Relaxed point defects in Li3PaS4 (P2/c)

Each is one defect in a periodic cell, named by the atoms that it adds and removes. Nearby atoms may have rearranged, and its site needn't be the most stable one. Unless it was free, the lattice is the bulk crystal's, which may come from another functional.

Th in place of one Pa atom (Li18Pa5S24Th, charge -1), loosely relaxed in r2SCAN:
48
Lattice="-6.4967 7.6234 -0.0119 2.2986 7.6234 -6.2664 -4.1981 -7.6234 -6.2784" pbc="T T T"
Li -2.445 0.748 -11.017
Pa -5.709 2.69 -10.978
Li -5.737 6.756 -10.976
S -4.63 0.946 -9.467
S -7.863 2.959 -9.435
S -4.735 4.679 -9.437
S -7.946 6.686 -9.39
S -4.575 8.497 -9.398
S -1.438 2.984 -9.345
Li -6.819 8.516 -7.87
Li -3.621 10.315 -7.865
Li -3.591 -4.922 -7.836
Li -3.585 -0.778 -7.824
Li -6.919 0.896 -7.835
Li -3.622 2.758 -7.842
Pa -6.87 4.94 -7.848
Pa -0.37 4.925 -7.842
Li -3.61 6.87 -7.839
S -2.539 -2.866 -6.356
S -5.804 2.991 -6.35
S -5.877 -4.659 -6.285
S -5.784 -0.945 -6.34
S -9.163 0.872 -6.319
S -2.506 4.682 -6.256
S -5.78 6.68 -6.321
S 0.676 6.668 -6.295
S -5.869 10.577 -6.264
S -2.509 12.271 -6.281
S -2.614 0.965 -6.221
S -2.601 8.573 -6.21
Li -4.759 -2.722 -4.707
Li -1.528 -0.902 -4.711
Li -4.797 0.743 -4.674
Th -8.02 2.663 -4.727
Pa -1.527 2.698 -4.713
Li -4.799 4.902 -4.711
Li -1.513 6.731 -4.713
Li -4.773 8.381 -4.714
Li -4.771 12.527 -4.712
S -0.443 0.956 -3.2
S -3.739 -0.943 -3.094
S -3.66 2.956 -3.137
S -6.999 4.749 -3.074
S -0.536 4.666 -3.132
S -3.74 6.667 -3.111
Li -2.666 0.872 -1.57
Pa -2.676 4.938 -1.572
Li -5.967 6.839 -1.597

Th in place of one Pa atom (Li18Pa5S24Th, charge +1), loosely relaxed in r2SCAN:
48
Lattice="-6.4967 7.6234 -0.0119 2.2986 7.6234 -6.2664 -4.1981 -7.6234 -6.2784" pbc="T T T"
Pa -5.689 2.613 -10.987
Li -5.641 6.091 -11.01
Li -2.464 0.745 -10.837
S -5.064 8.227 -10.141
S -4.616 0.902 -9.447
S -7.833 2.919 -9.425
S -4.677 4.583 -9.422
S -8.019 6.617 -9.378
S -1.413 3.074 -9.311
Li -3.695 -4.631 -8.088
Pa -6.844 4.943 -7.901
Li -7.063 8.504 -7.85
Li -3.595 -0.836 -7.848
Li -6.689 0.862 -7.84
Li -3.624 2.764 -7.841
Pa -0.397 5.029 -7.773
Li -3.545 6.63 -7.618
Li -3.558 10.53 -7.619
S -2.622 -2.84 -6.468
S -5.719 -1.033 -6.375
S -5.799 6.745 -6.387
S -5.848 -4.697 -6.302
S -5.799 3.055 -6.329
S 0.781 6.758 -6.302
S -2.658 8.582 -6.268
S -5.904 10.621 -6.276
S -2.508 12.227 -6.251
S -2.623 0.973 -6.236
S -2.537 4.747 -6.224
S -8.662 0.616 -5.561
Li -4.777 0.722 -4.858
Li -4.8 -2.718 -4.671
Li -1.511 -0.735 -4.711
Pa -1.554 2.717 -4.716
Th -8.016 3.095 -4.713
Li -4.731 4.992 -4.741
Li -1.538 6.738 -4.679
Li -4.779 8.42 -4.701
Li -4.792 12.507 -4.716
S -3.721 2.964 -3.16
S -0.574 4.715 -3.2
S -0.417 1.032 -3.148
S -3.826 -0.877 -3.046
S -6.929 4.838 -2.964
S -3.768 6.732 -3.023
Li -6.005 6.741 -1.717
Li -2.669 0.939 -1.576
Pa -2.685 4.912 -1.584

Th in place of one Pa atom (Li18Pa5S24Th, charge +3), loosely relaxed in r2SCAN:
48
Lattice="-6.4967 7.6234 -0.0119 2.2986 7.6234 -6.2664 -4.1981 -7.6234 -6.2784" pbc="T T T"
Pa -5.758 2.644 -11.042
Li -2.746 0.649 -10.842
Li -6.371 5.895 -10.779
S -4.493 8.352 -9.591
S -4.677 0.937 -9.48
S -7.885 2.977 -9.456
S -4.795 4.649 -9.474
S -1.409 2.944 -9.379
S -7.992 6.718 -9.391
Li -3.757 -4.565 -8.112
Li -6.657 1.055 -8.113
Li -3.43 -0.636 -7.944
Li -3.635 2.78 -7.855
Pa -6.898 4.942 -7.846
Pa -0.394 4.971 -7.847
Li -3.597 6.65 -7.747
Li -7.053 8.505 -7.71
Li -3.609 10.51 -7.719
S -2.648 -2.925 -6.4
S -5.872 2.974 -6.381
S 0.791 6.725 -6.379
S -2.583 12.257 -6.364
S -5.897 -4.571 -6.334
S -2.531 4.735 -6.283
S -5.835 6.68 -6.334
S -2.662 8.602 -6.33
S -5.894 10.609 -6.285
S -5.801 -0.707 -6.224
S -2.613 1.004 -6.225
S -7.405 0.027 -5.152
Li -4.771 4.957 -4.774
Li -1.584 6.761 -4.785
Li -4.823 8.45 -4.758
Li -1.535 -0.789 -4.717
Pa -1.538 2.749 -4.725
Th -8.039 2.851 -4.724
Li -4.948 12.528 -4.728
Li -4.768 -2.801 -4.589
Li -4.463 0.969 -4.582
S -0.432 1.081 -3.156
S -3.712 3.016 -3.184
S -0.627 4.829 -3.164
S -3.735 -0.944 -3.129
S -6.975 4.687 -3.114
S -3.82 6.789 -2.973
Li -6.113 6.708 -1.88
Li -2.659 0.895 -1.601
Pa -2.771 4.931 -1.643

Th in place of one Pa atom (Li18Pa5S24Th, charge +2, atomic moments summing to 0.7 μB), loosely relaxed in r2SCAN:
48
Lattice="-6.4967 7.6234 -0.0119 2.2986 7.6234 -6.2664 -4.1981 -7.6234 -6.2784" pbc="T T T"
Pa -5.743 2.679 -11.03
Li -2.737 0.639 -10.846
Li -6.295 5.997 -10.801
S -4.656 0.952 -9.498
S -7.883 2.949 -9.467
S -4.797 4.658 -9.455
S -1.442 3.007 -9.405
S -8.017 6.678 -9.387
S -4.714 8.541 -9.126
Li -3.733 -4.59 -8.148
Li -6.598 0.917 -8.072
Li -3.544 -0.733 -7.908
Li -3.635 2.777 -7.885
Pa -0.431 5.008 -7.861
Pa -6.907 4.896 -7.846
Li -7.051 8.487 -7.754
Li -3.558 10.528 -7.791
Li -3.617 6.712 -7.685
S -5.658 -0.909 -6.456
S -2.64 -2.998 -6.416
S -5.851 2.952 -6.369
S 0.782 6.738 -6.397
S -2.568 12.284 -6.352
S -5.899 -4.637 -6.347
S -2.592 0.989 -6.269
S -2.559 4.745 -6.297
S -5.876 6.652 -6.299
S -2.659 8.604 -6.271
S -5.916 10.634 -6.33
S -7.228 0.169 -4.755
Li -4.551 0.862 -4.803
Pa -1.542 2.753 -4.756
Li -4.766 4.958 -4.758
Li -4.913 12.512 -4.761
Li -4.78 -2.736 -4.725
Li -1.525 -0.788 -4.709
Th -8.01 2.85 -4.687
Li -1.603 6.766 -4.743
Li -4.812 8.438 -4.742
S -0.436 1.073 -3.18
S -3.718 3.001 -3.214
S -0.604 4.781 -3.226
S -3.815 -0.896 -3.126
S -7.013 4.782 -3.126
S -3.807 6.776 -3.028
Li -6.091 6.717 -1.883
Li -2.687 0.937 -1.619
Pa -2.723 4.944 -1.635
